Crystal record: ScHAt2 (P63/mmc)

This crystal was modelled from YHAt2 (P63/mmc; itself a constructed crystal) by replacing Y by Sc.

The geometry is from HSE06+D3 (VASP, 520 eV cutoff) under symmetry constraints. Values from r2SCAN+D3(BJ) (our DFT code) and the machine-learned potential PET-MAD-S 1.6+D3(BJ) follow a separate relaxation.

Computing times, on virtual CPUs of a shared Intel Xeon server
Method | k-points | One run
HSE06+D3 (VASP) | 4×4×1 | not given
r2SCAN+D3(BJ) (our DFT code) | 8×8×2 | 2.1 min on 1 CPU
DSH (VASP) | 4×4×1 | not given
PET-MAD-S 1.6+D3(BJ) | n/a | under 1 s on 1 CPU
One run is the wall time to compute the 8-atom cell from scratch, at fixed geometry with those k-points, plus any analysis of its bands, orbitals and charges, which differs between methods. One run of DSH (VASP) leaves out the run for its permittivity. Semilocal runs correct the energies, forces and stresses of HSE06+D3 (VASP) for a coarse k-mesh, and a single run's time leaves them out.

Spin-orbit coupling splits the 6p bands of At by 2 eV or more, so the gaps, masses and densities of states of a method without it are rough. HSE06+D3 (VASP): In tests on layered crystals, this functional mostly had a layer's own lattice within 1%, but put the layers 2 to 3% too far apart. The HSE06+D3 k-mesh is coarse, which can put its gap about 0.05 eV off.

Property | HSE06+D3 | r2SCAN+D3(BJ) | PET-MAD-S 1.6+D3(BJ)
Band gap (eV) | 2.57 | 2.01 | n/a
Formation energy (eV/atom) | n/a | −1.132 | −1.036
Volume per atom (Å³) | 25.81 | 25.65 | 25.02
Bulk modulus (GPa) | n/a | n/a | 32
Harmonic-mean electron mass (m_e) | n/a | 0.897 | n/a

In HSE06+D3 the gap is indirect.

At 0 K, HSE06+D3 finds no imaginary vibration at the zone centre.

The crystal is hexagonal (P63/mmc). Its primitive cell in JSON:
{"lattice_angstrom": [[3.8746, 0.0, 0.0], [-1.9373, 3.3555, 0.0], [0.0, 0.0, 15.8803]], "species": ["H", "H", "Sc", "Sc", "At", "At", "At", "At"], "fractional": [[0.3333, 0.6667, 0.25], [0.6667, 0.3333, 0.75], [0.0, 0.0, 0.25], [0.0, 0.0, 0.75], [0.3333, 0.6667, 0.6188], [0.6667, 0.3333, 0.3812], [0.6667, 0.3333, 0.1188], [0.3333, 0.6667, 0.8812]]}